Relaxed point defects in SiC (P63mc)

Each is one defect in a periodic cell, named by the atoms that it adds and removes. Nearby atoms may have rearranged, and its site needn't be the most stable one. Unless it was free, the lattice is the bulk crystal's, which may come from another functional.

One interstitial F atom (C48FSi48, charge +1), loosely relaxed in r2SCAN:
97
Lattice="0 0 10.0762 9.233 5.3307 0 0 10.6613 0" pbc="T T T"
Si 1.532 2.672 0.001
Si 4.614 2.669 0.012
Si 0.001 5.34 0.01
Si 3.08 5.334 0.012
Si 6.166 5.326 0.007
Si 4.621 7.999 0.012
Si 3.07 10.656 0.008
Si 6.156 10.665 0.012
F 9.182 15.64 0.968
C 1.535 2.668 1.897
C 4.615 2.674 1.897
C 0.001 5.344 1.895
C 3.078 5.339 1.893
C 6.175 5.336 1.91
C 1.528 8.029 1.901
C 4.62 8.004 1.896
C 7.699 7.998 1.895
C 3.062 10.668 1.909
C 6.156 10.669 1.893
C 7.704 13.36 1.905
C 0 0.016 2.389
Si 3.078 1.785 2.535
Si 4.61 4.449 2.526
Si 1.54 4.458 2.523
Si 3.079 7.113 2.518
Si 6.155 7.115 2.534
Si 4.622 9.779 2.527
Si 7.693 9.789 2.523
Si 6.153 12.443 2.519
Si 9.232 12.45 2.533
Si -0.001 1.862 2.612
Si 7.623 4.418 2.687
Si 1.607 9.75 2.674
C 3.074 1.777 4.428
C 4.609 4.441 4.419
C 1.538 4.451 4.415
C -0.001 7.117 4.426
C 3.086 7.104 4.409
C 6.158 7.107 4.428
C 4.621 9.772 4.419
C 7.694 9.783 4.415
C 6.146 12.434 4.41
C 0 1.794 4.486
C 7.662 4.429 4.535
C 1.567 9.762 4.526
Si 4.616 2.666 5.046
Si 0.001 5.336 5.045
Si 3.078 5.333 5.044
Si 4.618 7.997 5.045
Si 6.155 10.663 5.044
Si 0 0 5.102
Si 1.551 2.689 5.054
Si 6.123 5.334 5.071
Si 1.56 7.97 5.056
Si 7.682 8.02 5.052
Si 3.108 10.665 5.069
Si 7.673 13.299 5.06
C 1.549 2.693 6.923
C 4.618 2.667 6.937
C 0.001 5.333 6.935
C 3.079 5.333 6.936
C 6.123 5.332 6.934
C 1.565 7.967 6.912
C 4.616 7.998 6.936
C 7.685 8.025 6.921
C 3.109 10.663 6.933
C 6.154 10.664 6.936
C 7.669 13.296 6.916
C 0.001 0.001 7.012
Si 1.616 0.935 7.509
Si 7.619 6.267 7.505
Si 0.001 8.784 7.47
Si 0.002 3.563 7.562
Si 3.089 3.566 7.571
Si 6.153 3.553 7.564
Si 1.544 6.208 7.573
Si 4.604 6.227 7.58
Si 3.083 8.884 7.563
Si 6.147 8.896 7.57
Si 7.692 11.537 7.574
Si 4.631 11.557 7.58
C 0.003 8.8 9.3
C 1.578 0.918 9.384
C 7.656 6.253 9.373
Si 0 10.653 9.379
C 0.002 3.561 9.457
C 3.078 3.558 9.465
C 6.157 3.557 9.458
C 1.545 6.223 9.468
C 4.622 6.221 9.474
C 3.081 8.888 9.457
C 6.159 8.89 9.465
C 4.615 11.552 9.474
C 7.693 11.553 9.469
Si 1.538 8.008 10.066
Si 7.702 8.002 10.074
Si 7.697 13.338 10.068

One interstitial F atom (C48FSi48, atomic moments summing to 0.6 μB), loosely relaxed in r2SCAN:
97
Lattice="0 0 10.0762 9.233 5.3307 0 0 10.6613 0" pbc="T T T"
Si 1.528 2.66 0
Si 4.618 2.667 0.012
Si 0 5.334 0.01
Si 3.079 5.33 0.012
Si 6.173 5.329 0
Si 4.616 7.997 0.011
Si 3.061 10.659 0.001
Si 6.155 10.66 0.012
F 9.226 15.585 0.927
C 1.532 2.669 1.897
C 4.614 2.673 1.895
C 0 5.346 1.895
C 3.08 5.341 1.891
C 6.18 5.339 1.9
C 1.525 8.035 1.891
C 4.618 8.004 1.895
C 7.701 8 1.895
C 3.052 10.669 1.901
C 6.152 10.671 1.891
C 7.707 13.365 1.891
Si 3.071 1.784 2.534
Si 1.541 4.458 2.521
Si 4.618 4.451 2.522
Si 3.071 7.119 2.514
Si 6.16 7.114 2.533
Si 4.612 9.782 2.523
Si 7.689 9.788 2.521
Si 6.158 12.45 2.514
Si 9.231 12.458 2.527
Si 7.659 4.441 2.67
Si 9.231 7.199 2.65
Si 1.57 9.772 2.671
C -0.001 0.065 2.768
C 3.069 1.779 4.43
C 4.603 4.442 4.415
C 1.543 4.465 4.414
C -0.001 7.121 4.422
C 3.092 7.1 4.404
C 6.162 7.11 4.43
C 4.629 9.772 4.415
C 7.688 9.796 4.414
C 6.139 12.431 4.404
C -0.001 1.881 4.534
C 7.615 4.403 4.54
C 1.616 9.733 4.54
Si 0 0.01 4.98
Si 4.614 2.667 5.041
Si 0 5.342 5.039
Si 3.081 5.337 5.041
Si 4.619 7.997 5.041
Si 6.152 10.667 5.04
Si 1.554 2.709 5.07
Si 6.119 5.329 5.071
Si 1.571 7.968 5.055
Si 7.68 8.04 5.069
Si 3.114 10.659 5.071
Si 7.663 13.299 5.055
C 0.001 0 6.943
C 1.556 2.697 6.934
C 4.619 2.667 6.934
C 0 5.331 6.932
C 3.08 5.33 6.935
C 6.123 5.335 6.935
C 1.568 7.958 6.907
C 4.615 7.997 6.934
C 7.677 8.027 6.934
C 3.11 10.665 6.935
C 6.153 10.661 6.935
C 7.666 13.289 6.907
Si 0.001 8.803 7.435
Si 1.59 0.92 7.492
Si 7.646 6.251 7.49
Si 0.001 3.56 7.562
Si 3.091 3.562 7.576
Si 6.157 3.553 7.556
Si 1.543 6.207 7.57
Si 4.606 6.226 7.577
Si 3.079 8.884 7.557
Si 6.144 8.893 7.576
Si 7.692 11.538 7.57
Si 4.629 11.556 7.577
C 0.001 8.771 9.252
C 1.573 0.914 9.365
C 7.663 6.244 9.363
C 0.001 3.558 9.456
C 3.08 3.553 9.468
C 6.158 3.555 9.452
C 1.545 6.213 9.465
C 4.619 6.219 9.471
C 3.078 8.886 9.453
C 6.155 8.884 9.468
Si 0 10.622 9.451
C 4.616 11.55 9.471
C 7.69 11.544 9.465
Si 1.528 8.004 10.054
Si 7.706 7.991 10.075
Si 7.706 13.335 10.054

One interstitial F atom (C92FSi92, charge -1), relaxed in r2SCAN:
185
Lattice="1.5388 7.996 10.0762 10.7718 7.996 0 -9.233 10.6613 0" pbc="T T T"
Si -1.54 2.665 -0.001
Si -3.078 5.329 0
Si -0.005 5.329 0
Si 3.082 5.329 0
Si 6.156 5.332 0
Si -1.543 7.997 0
Si 1.536 7.992 0.001
Si 4.615 7.996 0
Si 0 10.661 0.001
Si 3.076 10.66 0.001
Si 6.155 10.661 0
Si -4.617 13.326 0.002
Si -1.541 13.327 0
Si 1.539 13.326 0
Si 4.616 13.326 0
Si 3.077 15.992 0
C 1.538 2.752 1.821
C -6.081 10.618 1.822
C 1.464 18.614 1.821
C -0.012 5.344 1.886
C 3.089 5.345 1.887
C -4.611 7.98 1.886
C -1.543 7.999 1.887
C 1.537 7.996 1.889
C 4.614 8 1.887
C 7.676 7.998 1.884
C -3.062 10.662 1.887
C 0.005 10.66 1.889
C 3.078 10.66 1.888
C 6.153 10.662 1.887
C 9.229 10.662 1.881
C -4.613 13.328 1.884
C -1.54 13.322 1.888
C 1.539 13.324 1.888
C 4.615 13.324 1.887
C 7.695 13.322 1.886
C -3.077 15.994 1.887
C -0.007 15.977 1.884
C 3.077 15.987 1.882
Si -1.541 4.433 2.517
Si 1.538 4.463 2.497
Si -3.079 7.101 2.515
Si -0.007 7.11 2.515
Si 3.08 7.111 2.516
Si 6.151 7.109 2.516
Si -4.599 9.761 2.499
Si -1.536 9.775 2.515
Si 1.54 9.772 2.517
Si 4.618 9.774 2.517
Si 7.7 9.776 2.516
Si 10.791 9.761 2.517
Si -6.175 12.427 2.518
Si -3.084 12.44 2.517
Si 0 12.439 2.517
Si 3.077 12.437 2.517
Si 6.155 12.438 2.516
Si -4.614 15.097 2.516
Si -1.539 15.098 2.514
Si 1.544 15.106 2.517
Si 4.61 15.105 2.517
Si -0.019 17.758 2.498
Si 3.077 17.79 2.517
F 3.077 19.545 3.159
C 1.537 4.45 4.401
C -0.002 7.111 4.409
C 3.077 7.11 4.409
C -4.611 9.769 4.405
C -1.537 9.773 4.409
C 1.538 9.773 4.411
C 4.613 9.774 4.411
C 7.682 9.775 4.413
C -3.067 12.44 4.415
C 0.001 12.436 4.412
C 3.076 12.435 4.413
C 6.153 12.437 4.411
C 9.224 12.445 4.414
C -4.609 15.111 4.413
C -1.539 15.102 4.409
C 1.535 15.092 4.416
C 4.618 15.093 4.415
C 7.692 15.102 4.41
C -3.081 17.771 4.41
C -0.008 17.765 4.403
C -6.092 12.476 4.458
C 3.077 17.694 4.459
C 1.472 20.471 4.457
Si -0.002 5.329 5.028
Si -1.542 7.996 5.031
Si 1.538 7.995 5.034
Si 4.615 7.996 5.035
Si -3.08 10.661 5.03
Si -0.002 10.66 5.032
Si 3.076 10.66 5.036
Si 6.152 10.661 5.033
Si -1.536 13.327 5.035
Si 1.537 13.324 5.034
Si 4.617 13.324 5.034
Si 7.691 13.329 5.035
Si -6.156 15.99 5.027
Si -3.075 15.995 5.032
Si -0.001 15.993 5.03
Si 6.153 15.993 5.03
Si -1.539 18.658 5.029
Si 1.533 18.654 5.042
Si 4.62 18.655 5.043
Si 3.076 21.329 5.042
Si 9.205 10.676 5.062
Si -4.591 13.342 5.062
Si 3.076 15.962 5.064
C 1.537 7.996 6.92
C -3.078 10.661 6.922
C -0.003 10.661 6.916
C 3.076 10.662 6.922
C 6.155 10.662 6.918
C -4.604 13.333 6.946
C -1.537 13.326 6.925
C 1.538 13.326 6.923
C 4.617 13.326 6.923
C 7.692 13.328 6.925
C 10.77 13.325 6.917
C -6.156 15.989 6.914
C -3.075 15.992 6.921
C -0.001 15.993 6.923
C 3.076 15.976 6.95
C 6.153 15.993 6.922
C 9.23 15.992 6.918
C -4.616 18.657 6.921
C -1.537 18.658 6.918
C 1.535 18.655 6.935
C 4.619 18.655 6.936
C -0.014 21.329 6.946
C 3.077 21.327 6.934
Si -0.005 8.886 7.549
Si -7.694 16.875 7.548
Si -4.618 16.876 7.548
Si -3.074 19.548 7.549
Si 3.077 8.884 7.559
Si -1.54 11.549 7.554
Si 1.533 11.55 7.55
Si 4.62 11.55 7.55
Si 7.688 11.553 7.564
Si -3.073 14.218 7.563
Si 0 14.216 7.554
Si 3.077 14.207 7.565
Si 6.155 14.217 7.554
Si 9.234 14.216 7.552
Si -1.541 16.883 7.553
Si 1.538 16.877 7.561
Si 4.615 16.877 7.561
Si 7.692 16.881 7.552
Si -0.003 19.547 7.56
Si 3.077 19.546 7.557
Si 6.157 19.547 7.561
Si 1.535 22.212 7.559
Si 4.618 22.212 7.56
C 3.078 8.885 9.447
C -1.542 11.55 9.447
C 1.528 11.555 9.434
C 4.625 11.555 9.434
C -0.003 14.217 9.448
C 6.157 14.218 9.448
C 9.234 14.216 9.448
C -4.616 16.869 9.433
C -1.541 16.882 9.449
C 7.689 16.881 9.446
C 10.761 16.885 9.432
C -3.067 19.551 9.434
C 3.077 24.866 9.432
C -3.074 14.214 9.453
C 3.077 14.209 9.456
C 1.537 16.879 9.456
C 4.615 16.878 9.455
C 0.002 19.546 9.453
C 3.077 19.544 9.453
C 6.155 19.544 9.455
C -1.541 22.215 9.453
C 1.538 22.209 9.452
C 4.617 22.209 9.452
Si 3.077 10.68 10.056
Si -3.08 15.989 10.075
Si 9.23 15.995 10.072
Si 12.294 15.983 10.055
Si -4.601 18.648 10.056
Si -1.538 18.66 10.075
Si 1.541 23.985 10.073

One interstitial Cu atom (C48CuSi48, charge -1), loosely relaxed in r2SCAN:
97
Lattice="0 0 10.0762 9.233 5.3307 0 0 10.6613 0" pbc="T T T"
Si 0.013 5.329 0.013
Si 3.089 5.332 0.014
Si 6.172 5.337 0.015
Si 4.622 8.007 0.014
Si 6.161 10.669 0.014
Si 7.708 13.337 0.015
C 1.539 2.698 1.858
C 3.086 5.332 1.897
C 6.151 5.337 1.898
C 1.545 7.971 1.876
C 4.62 7.988 1.897
C 7.676 8.012 1.877
C 3.107 10.643 1.859
C 6.163 10.665 1.898
C 9.229 10.665 1.896
C 4.635 13.336 1.876
C 7.699 13.318 1.898
C 9.202 15.972 1.86
Si 3.095 1.787 2.477
Si 1.538 4.45 2.5
Si 4.614 4.446 2.524
Si 3.081 7.099 2.522
Si 6.148 7.106 2.527
Si 9.206 7.111 2.473
Si 1.529 9.746 2.474
Si 4.624 9.766 2.499
Si 7.688 9.778 2.523
Si 6.159 12.433 2.523
Si 9.228 12.432 2.526
Si 7.684 15.096 2.502
Cu 1.541 0.89 3.943
C 3.154 1.821 4.44
C 4.609 4.441 4.419
C 7.648 4.416 4.41
C 1.527 4.467 4.408
C 3.068 7.098 4.417
C 6.137 7.102 4.419
C 9.128 7.136 4.429
C 1.511 9.668 4.428
C 4.632 9.751 4.408
C 7.681 9.769 4.417
C 6.151 12.433 4.418
C 9.218 12.425 4.418
Si 3.082 5.332 5.043
Si 6.135 5.333 5.045
Si 4.608 7.978 5.043
Si 6.159 10.664 5.043
Si 9.213 10.662 5.043
Si 7.686 13.307 5.044
Si 4.644 2.681 5.063
Si 1.537 2.764 5.12
Si 9.13 5.271 5.112
Si 1.526 7.95 5.058
Si 7.649 8.007 5.059
Si 3.163 10.609 5.119
C 4.628 2.671 6.944
C 3.081 5.33 6.927
C 6.155 5.331 6.931
C 1.536 7.977 6.939
C 4.612 7.994 6.928
C 7.677 8.002 6.94
C 6.157 10.663 6.927
C 9.229 10.657 6.928
C 7.694 13.325 6.931
C 1.536 2.681 6.964
C 9.222 5.324 6.96
C 3.091 10.65 6.964
Si 3.095 3.563 7.574
Si 6.168 3.56 7.574
Si 1.541 6.204 7.568
Si 4.619 6.22 7.565
Si 7.684 6.229 7.574
Si 0.004 8.869 7.573
Si 3.077 8.865 7.575
Si 6.144 8.892 7.569
Si 9.217 8.892 7.576
Si 1.543 11.55 7.555
Si 4.634 11.558 7.574
Si 7.697 11.55 7.565
C 1.556 11.558 9.45
C 0 3.563 9.453
C 3.107 3.564 9.454
C 6.183 3.569 9.459
C 1.553 6.214 9.457
C 4.632 6.227 9.461
C 7.701 6.238 9.456
C 0.021 8.879 9.456
C 3.087 8.878 9.453
C 6.159 8.898 9.458
C 4.641 11.568 9.454
C 7.709 11.557 9.461
Si 1.548 2.689 10.064
Si 9.231 5.329 10.071
Si 1.553 7.986 10.073
Si 7.694 8.01 10.073
Si 3.105 10.655 10.064
Si 4.643 13.34 10.073

One interstitial Cu atom (C48CuSi48, atomic moments summing to 0.3 μB), loosely relaxed in r2SCAN:
97
Lattice="0 0 10.0762 9.233 5.3307 0 0 10.6613 0" pbc="T T T"
Si 0.001 5.327 0.013
Si 3.08 5.327 0.012
Si 6.161 5.333 0.013
Si 4.614 7.998 0.013
Si 6.153 10.664 0.012
Si 7.699 13.329 0.013
C 1.539 2.695 1.863
C 3.085 5.331 1.897
C 6.152 5.336 1.898
C 1.542 7.967 1.877
C 4.617 7.989 1.898
C 7.671 8.012 1.877
C 3.104 10.645 1.864
C 6.16 10.666 1.897
C 9.228 10.663 1.898
C 4.64 13.339 1.875
C 7.698 13.32 1.898
C 9.206 15.975 1.863
Si 3.109 1.795 2.47
Si 4.617 4.448 2.524
Si 1.538 4.451 2.505
Si 3.081 7.099 2.523
Si 6.147 7.106 2.526
Si 9.198 7.122 2.468
Si 1.533 9.734 2.469
Si 4.624 9.767 2.504
Si 7.689 9.779 2.523
Si 6.161 12.435 2.523
Si 9.228 12.431 2.526
Si 7.685 15.097 2.506
Cu 1.543 0.891 3.909
C 3.157 1.823 4.438
C 4.618 4.447 4.419
C 7.661 4.422 4.412
C 1.537 4.476 4.411
C 3.079 7.102 4.418
C 6.147 7.106 4.42
C 9.148 7.146 4.435
C 1.529 9.68 4.434
C 4.644 9.754 4.41
C 7.69 9.776 4.419
C 6.16 12.436 4.419
C 9.228 12.431 4.42
Si 3.089 5.337 5.043
Si 6.144 5.336 5.044
Si 4.616 7.983 5.044
Si 6.166 10.666 5.043
Si 9.222 10.666 5.044
Si 7.693 13.313 5.044
Si 4.652 2.685 5.06
Si 1.541 2.772 5.113
Si 9.139 5.276 5.11
Si 1.538 7.955 5.059
Si 7.659 8.014 5.059
Si 3.171 10.609 5.113
C 4.629 2.671 6.941
C 3.082 5.329 6.929
C 6.156 5.333 6.931
C 1.538 7.98 6.94
C 4.614 7.993 6.93
C 7.681 8.003 6.94
C 6.156 10.664 6.929
C 9.23 10.66 6.93
C 7.698 13.324 6.931
C 1.539 2.679 6.96
C 9.224 5.324 6.959
C 3.09 10.654 6.96
Si 1.542 0.889 7.562
Si 3.095 3.561 7.575
Si 1.541 6.206 7.57
Si 4.619 6.219 7.569
Si 7.683 6.229 7.575
Si 0.004 8.868 7.575
Si 3.078 8.867 7.575
Si 6.145 8.891 7.57
Si 9.219 8.892 7.575
Si 7.695 11.55 7.569
Si 4.632 11.559 7.575
Si 6.169 14.221 7.571
C 3.093 3.557 9.457
C 1.542 6.207 9.457
C 4.621 6.22 9.462
C 7.69 6.23 9.457
C 0.008 8.874 9.457
C 3.077 8.873 9.455
C 6.147 8.892 9.458
C 9.223 8.889 9.455
C 1.544 11.551 9.452
C 4.628 11.56 9.456
C 7.698 11.551 9.462
C 6.171 14.223 9.457
Si 1.538 2.68 10.065
Si 9.224 5.325 10.067
Si 1.542 7.98 10.072
Si 7.682 8.005 10.072
Si 3.091 10.652 10.065
Si 4.633 13.335 10.071

One interstitial Cu atom (C92CuSi92, charge +1), relaxed in r2SCAN:
185
Lattice="1.5388 7.996 10.0762 10.7718 7.996 0 -9.233 10.6613 0" pbc="T T T"
Si -3.075 5.33 0.001
Si -0.007 5.349 0.002
Si 3.083 5.35 0.002
Si 6.152 5.332 0.001
Si -4.603 7.981 0.002
Si -1.537 7.999 0.001
Si 1.538 8 0
Si 4.612 8.001 -0.001
Si 7.673 7.992 0
Si -3.059 10.657 0.003
Si 0.005 10.661 0
Si 6.153 10.662 -0.001
Si -1.539 13.322 0.001
Si 1.538 13.323 -0.001
Si 4.62 13.323 -0.001
Si -0.014 15.976 0.001
Cu -7.696 11.548 1.268
C 1.538 2.742 1.915
C -0.006 5.341 1.889
C 3.082 5.341 1.89
C -4.61 7.987 1.89
C -1.539 7.998 1.888
C 1.538 7.999 1.887
C 4.614 8 1.887
C 7.683 7.995 1.888
C -6.088 10.622 1.915
C -3.067 10.66 1.89
C 0.003 10.661 1.887
C 3.077 10.663 1.885
C 6.15 10.661 1.887
C 9.205 10.676 1.884
C -4.589 13.342 1.886
C -1.535 13.323 1.888
C 1.538 13.32 1.886
C 4.621 13.321 1.886
C 7.693 13.329 1.888
C -3.076 15.995 1.889
C -0.008 15.981 1.889
C 3.077 15.958 1.884
C 1.47 18.616 1.915
Si -1.546 4.458 2.523
Si 1.538 4.483 2.532
Si -3.073 7.104 2.522
Si -0.002 7.117 2.519
Si 3.078 7.118 2.518
Si 6.147 7.109 2.519
Si -4.58 9.752 2.534
Si -1.53 9.772 2.52
Si 1.541 9.776 2.516
Si 4.612 9.776 2.515
Si 7.675 9.77 2.521
Si -3.059 12.434 2.525
Si 0.002 12.434 2.518
Si 3.079 12.438 2.515
Si 6.157 12.436 2.518
Si -4.61 15.12 2.523
Si -1.544 15.095 2.522
Si 1.527 15.086 2.522
Si 4.628 15.087 2.522
Si -0.037 17.746 2.532
Si 10.684 9.821 2.592
Si -6.069 12.487 2.592
Si 3.077 17.666 2.592
C 1.537 4.451 4.419
C -0.004 7.109 4.411
C 3.077 7.109 4.411
C -4.609 9.768 4.421
C -1.538 9.773 4.413
C 1.538 9.774 4.409
C 4.616 9.774 4.409
C 7.692 9.772 4.414
C -6.148 12.442 4.447
C -3.076 12.437 4.418
C 0 12.438 4.411
C 3.077 12.441 4.408
C 6.155 12.439 4.411
C 9.23 12.438 4.416
C -4.615 15.104 4.416
C -1.539 15.1 4.414
C 1.537 15.102 4.414
C 4.617 15.103 4.414
C 7.693 15.102 4.414
C -3.078 17.768 4.411
C -0.008 17.763 4.418
C 3.077 17.76 4.446
C 1.531 20.437 4.446
Si -0.006 5.335 5.039
Si -1.542 7.996 5.035
Si 1.535 7.997 5.026
Si 4.618 7.997 5.028
Si -3.072 10.66 5.044
Si -0.001 10.662 5.031
Si 3.077 10.665 5.026
Si 6.152 10.664 5.032
Si -1.535 13.325 5.041
Si 1.538 13.325 5.035
Si 4.616 13.325 5.035
Si 7.69 13.328 5.04
Si -6.154 15.996 5.036
Si -3.074 15.992 5.036
Si -0.003 15.987 5.043
Si 6.157 15.987 5.043
Si -1.543 18.656 5.039
Si 9.217 10.669 5.057
Si -4.602 13.334 5.057
Si 3.077 15.974 5.056
Si 1.527 18.649 5.051
Si 4.627 18.649 5.052
Si 3.077 21.335 5.051
C 1.534 7.993 6.915
C -3.077 10.661 6.929
C -0.003 10.662 6.918
C 3.077 10.666 6.916
C 6.157 10.664 6.92
C -4.611 13.328 6.936
C -1.537 13.327 6.928
C 1.538 13.329 6.923
C 4.617 13.329 6.923
C 7.693 13.328 6.928
C 10.768 13.325 6.924
C -6.154 15.989 6.921
C -3.074 15.99 6.923
C -0.001 15.992 6.928
C 3.076 15.987 6.935
C 6.154 15.992 6.928
C 9.228 15.991 6.922
C -4.612 18.655 6.917
C -1.537 18.657 6.924
C 1.536 18.655 6.931
C 4.619 18.656 6.932
C -0.004 21.324 6.935
C 3.077 21.325 6.932
Si -0.01 8.887 7.537
Si 3.077 8.884 7.512
Si 1.531 11.555 7.537
Si 4.622 11.555 7.538
Si -7.696 16.871 7.538
Si -4.614 16.872 7.539
Si -3.07 19.55 7.539
Si -1.54 11.551 7.556
Si 7.693 11.554 7.559
Si -3.072 14.215 7.561
Si 0 14.217 7.557
Si 3.077 14.212 7.559
Si 6.155 14.217 7.557
Si 9.231 14.216 7.556
Si -1.538 16.881 7.557
Si 1.538 16.877 7.561
Si 4.616 16.878 7.561
Si 7.691 16.881 7.557
Si 0 19.546 7.561
Si 3.078 19.544 7.558
Si 6.158 19.545 7.562
Si 1.536 22.211 7.56
Si 4.619 22.21 7.559
C 3.077 8.883 9.372
C 1.518 11.57 9.436
C 4.636 11.57 9.436
C -4.608 16.852 9.437
C 10.743 16.886 9.435
C 3.08 19.546 9.449
C -3.05 19.553 9.437
C 3.069 24.847 9.436
C -1.54 11.55 9.451
C -3.072 14.21 9.453
C -0.003 14.221 9.451
C 3.077 14.217 9.453
C 6.157 14.222 9.451
C 9.23 14.213 9.452
C -1.538 16.881 9.452
C 1.538 16.882 9.453
C 4.615 16.882 9.452
C 7.687 16.882 9.451
C 0.006 19.544 9.452
C 6.156 19.546 9.453
C -1.538 22.212 9.453
C 1.535 22.204 9.452
C 4.617 22.207 9.452
Si 3.077 10.758 10.001
Si 12.225 15.942 10.001
Si -4.533 18.608 10.002
Si -0.009 10.665 10.07
Si 4.617 18.658 10.075
Si -3.07 21.327 10.073
Si 4.616 23.976 10.071

One interstitial Zn atom (C48Si48Zn), loosely relaxed in r2SCAN:
97
Lattice="0 0 10.0762 9.233 5.3307 0 0 10.6613 0" pbc="T T T"
Si 0.004 5.325 0.017
Si 3.081 5.327 0.016
Si 6.164 5.335 0.016
Si 4.613 8.002 0.018
Si 6.153 10.665 0.018
Si 7.702 13.331 0.017
C 1.539 2.717 1.849
C 9.187 15.964 1.848
C 3.088 5.333 1.9
C 6.148 5.339 1.9
C 1.543 7.953 1.875
C 4.617 7.985 1.901
C 7.659 8.019 1.876
C 3.122 10.634 1.85
C 6.165 10.667 1.902
C 9.225 10.666 1.901
C 4.649 13.344 1.87
C 7.699 13.315 1.901
Si 3.12 1.803 2.436
Si 9.185 7.127 2.435
Si 1.531 9.719 2.436
Si 7.678 4.432 2.498
Si 1.539 4.459 2.496
Si 4.615 4.451 2.523
Si 3.086 7.096 2.523
Si 6.142 7.104 2.526
Si 4.632 9.763 2.494
Si 7.688 9.784 2.524
Si 6.164 12.431 2.522
Si 9.224 12.429 2.526
Zn 1.541 11.549 3.736
C 4.613 4.442 4.419
C 7.659 4.422 4.412
C 1.537 4.479 4.41
C 3.079 7.107 4.419
C 6.152 7.103 4.42
C 4.648 9.753 4.41
C 7.695 9.774 4.419
C 6.154 12.435 4.419
C 9.228 12.437 4.42
C 3.13 1.808 4.46
C 9.172 7.135 4.454
C 1.532 9.705 4.453
Si 3.087 5.34 5.045
Si 6.141 5.333 5.046
Si 4.619 7.982 5.046
Si 6.169 10.664 5.046
Si 9.223 10.67 5.046
Si 7.69 13.312 5.046
Si 4.649 2.684 5.065
Si 1.538 2.783 5.134
Si 9.129 5.27 5.131
Si 1.538 7.953 5.066
Si 7.657 8.016 5.066
Si 3.181 10.6 5.135
C 4.628 2.671 6.943
C 3.08 5.331 6.931
C 6.154 5.332 6.932
C 1.536 7.977 6.944
C 4.613 7.993 6.932
C 7.677 8.002 6.944
C 6.157 10.663 6.931
C 9.23 10.659 6.932
C 7.695 13.324 6.933
C 1.538 2.68 6.972
C 9.222 5.324 6.971
C 3.09 10.652 6.971
Si 3.099 3.564 7.58
Si 6.168 3.56 7.576
Si 1.539 6.204 7.575
Si 4.618 6.219 7.573
Si 7.677 6.231 7.582
Si 0.003 8.862 7.581
Si 3.076 8.861 7.58
Si 6.144 8.89 7.575
Si 9.213 8.894 7.581
Si 7.696 11.549 7.574
Si 1.541 11.55 7.576
Si 4.637 11.561 7.581
C 3.101 3.56 9.455
C 6.178 3.566 9.458
C 1.544 6.203 9.459
C 4.622 6.222 9.464
C 7.689 6.236 9.458
C 0.013 8.87 9.458
C 3.075 8.869 9.454
C 6.145 8.896 9.46
C 9.219 8.889 9.455
C 1.546 11.552 9.458
C 4.634 11.566 9.455
C 7.7 11.551 9.465
Si 1.54 2.691 10.062
Si 9.217 5.321 10.064
Si 1.543 7.974 10.069
Si 7.678 8.01 10.07
Si 3.102 10.648 10.062
Si 4.64 13.339 10.066

One interstitial Zn atom (C48Si48Zn, charge +1, atomic moments summing to 0.4 μB), loosely relaxed in r2SCAN:
97
Lattice="0 0 10.0762 9.233 5.3307 0 0 10.6613 0" pbc="T T T"
Si 3.081 5.327 0.011
Si 6.158 5.334 0.012
Si 4.614 7.996 0.012
Si 6.154 10.665 0.011
Si 9.232 10.658 0.012
Si 7.699 13.326 0.012
C 1.539 2.698 1.864
C 4.662 2.691 1.869
C 3.086 5.328 1.898
C 6.154 5.339 1.899
C 1.541 7.939 1.871
C 4.612 7.99 1.899
C 7.646 8.025 1.871
C 3.106 10.644 1.865
C 6.158 10.668 1.898
C 9.226 10.659 1.899
C 7.701 13.32 1.899
C 9.204 15.974 1.864
Si 3.152 1.82 2.43
Si 9.155 7.148 2.427
Si 1.535 9.684 2.428
Si 7.68 4.433 2.513
Si 1.538 4.456 2.511
Si 4.621 4.455 2.526
Si 3.086 7.092 2.525
Si 6.138 7.106 2.527
Si 4.629 9.764 2.511
Si 7.685 9.787 2.526
Si 6.169 12.435 2.525
Si 9.223 12.423 2.527
Zn 1.54 0.888 3.705
C 4.614 4.444 4.42
C 7.663 4.424 4.418
C 1.538 4.477 4.417
C 3.082 7.108 4.419
C 6.154 7.103 4.421
C 9.184 7.133 4.449
C 1.536 9.717 4.449
C 4.647 9.754 4.417
C 7.697 9.776 4.42
C 6.156 12.434 4.42
C 9.229 12.438 4.421
C 3.124 1.804 4.451
Si 3.088 5.341 5.05
Si 6.169 10.664 5.05
Si 4.652 2.685 5.065
Si 1.539 2.784 5.135
Si 6.142 5.333 5.05
Si 9.131 5.271 5.134
Si 1.54 7.954 5.064
Si 4.622 7.983 5.05
Si 7.66 8.017 5.064
Si 3.181 10.602 5.135
Si 9.225 10.671 5.05
Si 7.69 13.313 5.05
C 4.626 2.671 6.942
C 3.082 5.329 6.933
C 6.155 5.334 6.934
C 1.539 7.983 6.942
C 4.615 7.991 6.934
C 7.683 8.002 6.942
C 6.157 10.665 6.933
C 9.229 10.661 6.934
C 7.697 13.323 6.934
C 1.539 2.678 6.971
C 3.089 10.654 6.971
C 9.224 15.985 6.971
Si 3.096 3.563 7.58
Si 1.541 6.204 7.57
Si 4.618 6.218 7.573
Si 7.679 6.229 7.58
Si 0.002 8.864 7.58
Si 3.08 8.864 7.579
Si 6.144 8.892 7.57
Si 9.217 8.895 7.579
Si 7.695 11.55 7.573
Si 1.541 11.55 7.574
Si 4.635 11.559 7.58
Si 6.17 14.222 7.57
C 3.093 3.556 9.46
C 6.173 3.563 9.456
C 1.541 6.203 9.456
C 4.619 6.22 9.465
C 7.688 6.23 9.461
C 0.007 8.872 9.46
C 3.075 8.871 9.459
C 6.143 8.893 9.456
C 9.221 8.888 9.459
C 1.542 11.55 9.457
C 4.627 11.561 9.46
C 7.696 11.55 9.465
Si 1.538 2.679 10.06
Si 4.638 2.677 10.063
Si 9.223 5.324 10.06
Si 1.54 7.972 10.063
Si 7.675 8.008 10.064
Si 3.09 10.652 10.06
